Relaxed structures: amorphous Ta61Nb33W6 oxide

A learned potential made each cell by melting and quenching, and DFT then relaxed it at 0 K.

A cell of the glass, with its volume free (Nb9O71Ta17W2), relaxed in r2SCAN+rVV10:
99
Lattice="11.2075 0 0 0 11.2075 0 0 0 11.2075" pbc="T T T"
O 9.277 9.504 0.053
O 5.975 4.159 0.327
Nb 10.086 4.964 0.291
O 1.855 7.221 0.608
O 3.38 9.614 0.7
O 9.627 1.209 0.92
O 0.595 10.723 0.869
Nb 3.956 7.811 1.015
O 1.809 4.671 1.133
O 5.559 1.194 1.213
O 5.815 7.977 1.226
Nb 9.842 10.493 1.42
O 2.55 1.507 1.6
Ta 2.259 10.872 1.572
O 9.13 4.082 1.728
O 10.863 6.035 1.67
Ta 5.741 3.067 1.801
O 4.002 3.601 2.151
O 7.957 10.357 2.281
O 7.615 1.984 2.4
O 0.242 2.868 2.409
Ta 1.425 6.367 2.352
Ta 9.521 2.455 2.534
Ta 2.098 3.172 2.513
O 3.294 7.247 2.621
O 10.561 9.247 2.57
Ta 6.439 0.339 2.692
Ta 6.769 8.403 2.934
O 5.473 9.944 2.871
O 8.544 7.76 3.077
O 6.456 4.221 3.18
O 10.42 0.557 3.325
O 2.237 10.384 3.339
O 5.838 6.865 3.536
O 5.33 1.763 3.621
O 2.067 4.976 3.582
O 0.557 7.232 3.785
Ta 10.146 8.193 4.17
O 2.311 2.728 4.384
O 9.368 2.707 4.39
Ta 5.735 5.279 4.532
O 6.964 0.355 4.733
O 6.825 8.858 4.82
O 9.187 9.895 4.924
W 10.676 11.134 5.004
O 4.217 0.042 5.148
O 0.3 9.438 5.136
O 4.736 3.598 5.29
O 3.996 5.886 5.348
Nb 2.651 10.359 5.32
Ta 2.816 4.285 5.446
O 3.034 8.509 5.408
O 1.165 0.471 5.534
Ta 5.521 1.69 5.544
O 7.148 5.493 5.612
O 9.465 7.157 5.57
O 7.083 2.72 6.079
Nb 7.285 10.129 6.09
O 9.767 0.91 6.198
O 9.592 4.475 6.246
O 1.702 5.637 6.209
Ta 8.937 2.769 6.297
Nb 2.808 7.154 6.74
Ta 8.551 6.062 6.876
O 6.28 0.446 7.054
O 4.271 1.685 7.071
O 5.775 9.405 7.138
O 2.86 3.636 7.286
O 3.028 10.427 7.309
O 1.263 8.084 7.404
O 7.359 7.41 7.454
O 8.603 10.016 7.457
O 4.348 7.273 7.729
O 10.098 6.358 8.031
O 9.389 2.468 8.146
Ta 4.655 10.884 8.057
O 7.759 4.8 8.181
W 3.859 2.833 8.659
Ta 6.013 8.024 8.712
O 5.373 3.675 8.833
O 2.197 6.322 8.85
Nb 0.243 7.268 8.799
O 10.583 8.764 9.29
O 4.067 1.148 9.401
O 4.791 9.542 9.377
Ta 8.975 10.099 9.354
O 10.423 0.276 9.468
O 7.404 8.961 9.575
O 6.145 6.421 9.685
O 8.002 0.445 9.865
Ta 9.428 1.845 9.936
O 2.845 3.724 9.942
Nb 7.06 4.681 9.918
O 7.889 3.027 10.281
O 0.285 5.889 10.317
Nb 2.306 5.554 10.55
O 10.559 3.315 10.68
O 8.568 5.679 10.738
O 3.973 6.308 11.006

A cell of the glass, with its volume free (Nb9O71Ta17W2), relaxed in r2SCAN+rVV10:
99
Lattice="11.298 0 0 0 11.298 0 0 0 11.298" pbc="T T T"
Ta 1.939 0.904 0.085
Nb 9.984 9.3 0.143
O 3.145 8.355 0.227
O 0.332 1.765 0.288
O 11.143 4.568 0.352
O 0.253 7.769 0.645
O 6.086 8.276 0.885
O 5.875 2.503 1.007
Ta 10.282 3.074 1.014
O 8.473 3.902 1.08
O 9.222 7.642 1.132
O 1.674 10.529 1.065
O 8.175 9.948 1.214
Nb 1.567 4.92 1.282
O 2.897 1.42 1.688
O 3.09 3.91 1.656
O 10.613 9.605 1.984
Ta 7.667 8.443 2.103
Ta 4.353 2.503 2.176
O 5.119 0.427 2.345
O 7.088 6.486 2.343
O 0.587 3.271 2.407
O 5.198 4.418 2.547
O 1.165 6.186 2.504
Ta 10.829 7.485 2.466
O 9.653 2.517 2.837
Nb 1.075 10.235 2.834
O 10.057 5.715 2.942
O 0.17 0.473 3.321
W 6.117 5.539 3.535
O 7.707 4.317 3.635
O 9.124 7.933 3.565
O 0.744 8.494 3.584
O 6.646 9.335 3.554
O 7.515 1.023 3.653
Nb 6.056 11.126 3.723
Ta 0.131 2.291 4.027
O 2.534 10.622 4.012
O 4.506 2.358 4.057
O 4.992 6.922 4.143
Ta 8.332 2.606 4.378
Nb 9.032 6.052 4.473
O 1.741 1.681 4.95
O 7.281 6.614 5.024
O 0.419 3.897 5.114
O 9.906 1.893 5.203
O 5.712 4.677 5.178
O 4.936 11.268 5.215
Ta 3.016 0.407 5.549
O 9.039 4.233 5.575
O 10.326 6.584 5.623
O 6.92 2.423 5.727
O 3.315 4.216 5.699
Ta 5.106 3.076 5.868
W 5.548 7.588 5.903
O 4.27 8.72 5.961
Nb 1.684 4.365 6.412
O 3.775 1.837 6.716
O 1.446 6.146 6.726
O 6.866 8.57 6.719
O 2.15 10.867 6.939
O 5.109 6.389 7.191
O 0.398 8.776 7.228
Ta 8.975 3.996 7.443
Ta 11.075 7.012 7.453
O 5.264 3.624 7.713
O 7.436 4.86 7.822
O 9.322 7.737 7.78
O 10.437 5.013 7.866
O 1.924 3.287 8.005
O 9.008 2.257 8.169
Ta 1.126 10.113 8.44
O 10.711 11.256 8.381
Ta 7.759 8.468 8.54
O 7.843 10.74 8.636
O 4.87 1.113 8.832
Nb 3.61 2.81 8.766
Ta 5.71 5.408 8.85
O 7.067 6.871 9.077
O 2.403 8.8 9.067
O 0.537 6.797 9.181
O 5.88 9.237 9.213
Nb 9.238 0.641 9.278
O 4.01 4.49 9.455
Nb 5.941 11.213 9.647
O 1.879 0.117 9.659
O 4.844 6.789 9.98
O 0.183 9.293 10.089
O 6.641 4.247 10.161
O 8.684 8.755 10.169
O 7.208 1.142 10.388
O 3.1 2.227 10.48
Ta 1.556 7.734 10.494
O 9.281 2.334 10.74
Ta 4.871 8.483 10.826
O 9.791 11.127 10.875
O 4.843 10.582 10.982
Ta 7.362 2.948 11.227
O 2.123 5.972 11.151

A cell of the glass, with its volume free (Nb9O71Ta17W2), relaxed in r2SCAN+rVV10:
99
Lattice="11.399 0 0 0 11.399 0 0 0 11.399" pbc="T T T"
O 5.5 2.94 0.008
O 7.44 9.063 0.006
O 1.275 9.7 0.16
O 4.616 9.259 0.308
O 10.93 2.064 0.639
Ta 5.086 5.028 0.605
Nb 3.075 10.832 0.665
O 7.24 0.315 0.911
O 1.842 0.797 1.023
Nb 11.191 9.089 0.977
O 4.522 0.588 1.067
O 9.701 10.341 1.134
O 5.406 6.799 1.182
W 1.191 2.585 1.271
O 8.291 5.949 1.27
Ta 6.099 1.663 1.368
O 0.188 7.26 1.469
O 1.027 4.436 1.674
Ta 7.915 9.942 1.71
O 2.883 7.055 1.895
O 7.438 3.005 2.107
Ta 4.503 8.303 2.071
O 2.924 2.722 2.225
O 3.149 9.733 2.221
O 5.101 4.167 2.325
O 6.116 9.348 2.403
Ta 1.362 6.183 2.483
O 8.705 8.35 2.531
O 0.279 9.606 2.797
O 0.415 2.132 2.977
Ta 8.685 6.544 3.144
O 10.202 5.455 3.2
O 5.836 1.504 3.289
O 7.863 11.042 3.453
Nb 3.668 3.598 3.713
O 2.743 5.117 3.719
O 7.222 5.473 3.734
Nb 6.894 3.606 3.845
O 4.439 7.949 3.991
O 0.77 6.919 4.133
O 4.358 11.047 4.34
W 6.316 11.299 4.434
Ta 0.675 9.855 4.561
O 0.775 0.26 4.841
Ta 0.782 2.304 4.8
O 5.272 3.641 4.816
O 0.308 4.127 4.818
O 9.286 6.991 4.928
O 2.607 2.508 4.983
Ta 10.815 5.824 5.149
O 8.106 3.142 5.164
O 2.277 9.187 5.198
Nb 4.231 9.396 5.186
O 6.191 9.622 5.217
O 10.642 9.233 5.584
O 6.528 0.867 5.818
O 9.73 4.832 6.416
O 11.267 2.067 6.512
O 0.493 6.389 6.689
O 8.182 10.415 6.853
Ta 8.769 3.369 7.102
O 4.135 9.659 7.058
O 8.515 1.486 7.343
Ta 9.814 9.656 7.265
O 10.942 11.025 7.726
O 2.149 11.392 7.781
Ta 0.745 1.211 7.994
O 7.251 4.001 7.996
O 2.887 5.762 8.149
O 9.981 7.942 8.142
O 1.836 2.869 8.321
Ta 1.303 6.64 8.311
Nb 7.751 0.194 8.498
O 1.563 8.544 8.56
Ta 3.01 9.776 8.585
O 9.93 3.224 8.657
O 6.354 1.555 8.92
O 4.384 3.675 9.048
O 8.821 9.916 9.108
O 6.174 10.499 9.18
O 6.926 7.738 9.31
O 4.192 8.436 9.313
Ta 6.168 3.29 9.478
Nb 2.522 4.146 9.494
O 0.9 5.387 9.635
O 0.062 1.335 9.694
O 8.912 6.109 9.703
Nb 8.813 8.066 9.709
O 8.805 0.851 9.905
O 3.256 10.846 10.123
Ta 5.815 9 10.162
Ta 9.915 2.365 10.371
O 7.99 3.132 10.562
O 6.437 5.105 10.619
O 1.885 3.073 10.982
O 10.104 8.216 11.011
Nb 8.513 5.005 11.101
O 3.502 5.094 11.124
O 10.148 4.185 11.173

A cell of the glass, with its volume free (Nb9O71Ta17W2), relaxed in r2SCAN+rVV10:
99
Lattice="11.4707 0 0 0 11.4707 0 0 0 11.4707" pbc="T T T"
Ta 4.401 0.57 0.053
O 1.867 7.657 0.141
O 5.781 10.372 0.232
O 0.507 2.293 0.304
O 4.04 2.491 0.36
Ta 10.006 6.134 0.38
O 3.572 5.34 0.593
O 4.97 7.8 0.639
O 10.696 7.855 0.586
Nb 6.849 7.009 0.778
Ta 7.463 2.132 1.025
O 11.167 4.815 0.973
Nb 3.099 7.138 1.32
O 8.264 0.387 1.394
O 5.914 0.978 1.387
O 9.237 2.98 1.394
O 3.395 11.36 1.432
O 7.419 8.71 1.514
Ta 10.996 3.04 1.828
Ta 6.929 10.577 1.921
O 6.079 5.858 1.984
O 8.626 6.094 2.009
O 3.151 8.742 2.435
O 7.022 3.322 2.564
O 2.133 6.335 2.706
O 5.384 10.225 3.014
O 11.074 1.517 3.072
Ta 7.5 5.02 3.201
Ta 3.478 10.445 3.179
O 11.211 4.07 3.38
O 1.586 11.135 3.358
O 7.71 10.83 3.712
O 3.998 0.957 3.877
O 0.936 8.279 4.293
Nb 0.275 0.368 4.379
O 10.305 6.744 4.424
O 10.713 10.312 4.399
O 8.851 4.487 4.466
O 6.527 5.805 4.591
W 1.994 6.843 4.595
O 3.828 6.982 4.594
O 1.17 5.288 4.934
Ta 10.624 4.929 5.003
Ta 10.487 8.511 5.101
O 3.324 10.283 5.101
O 8.653 8.835 5.216
O 6.075 8.449 5.264
Ta 7.106 10.002 5.303
Ta 3.746 0.654 5.638
O 1.778 1.185 5.659
Nb 5.347 6.772 5.85
O 5.629 11.338 5.892
O 11.031 3.269 6.004
O 4.405 4.94 6.114
O 11.005 0.737 6.323
O 1.929 7.143 6.422
O 4.354 2.247 6.598
O 10.635 5.642 6.907
O 10.866 8.32 6.87
W 0.491 2.124 7.044
O 7.582 10.55 7.047
O 4.287 7.783 7.05
O 1.986 3.285 7.152
Nb 3.789 3.891 7.444
O 6.237 6.246 7.552
O 3.953 11.42 7.792
O 7.095 1.577 7.871
Nb 6.014 11.441 7.877
O 2.181 9.349 8.034
Ta 2.789 7.372 8.147
Nb 10.494 6.904 8.278
O 1.37 0.883 8.424
O 3.177 5.535 8.393
O 8.66 6.864 8.421
O 11.373 2.711 8.73
O 5.943 9.878 8.891
O 4.971 3.516 9.03
O 7.634 4.242 8.998
Ta 2.488 10.864 8.991
O 0.972 7.295 9.076
Ta 7.076 6.046 9.196
O 10.333 8.652 9.445
Ta 6.846 2.556 9.47
O 3.86 7.905 9.684
O 5.577 0.962 9.797
Ta 1.318 2.281 10.084
O 2.493 3.662 10.057
O 10.547 5.966 10.061
O 6.783 7.842 10.272
O 2.668 0.989 10.444
Ta 5.22 8.967 10.418
O 1.059 10.197 10.354
O 3.793 10.403 10.355
O 5.704 5.608 10.544
Nb 0.322 8.528 10.503
O 8.139 1.878 10.651
Nb 4.377 4.109 10.956
O 8.178 6.053 11.095
O 6.273 3.283 11.349
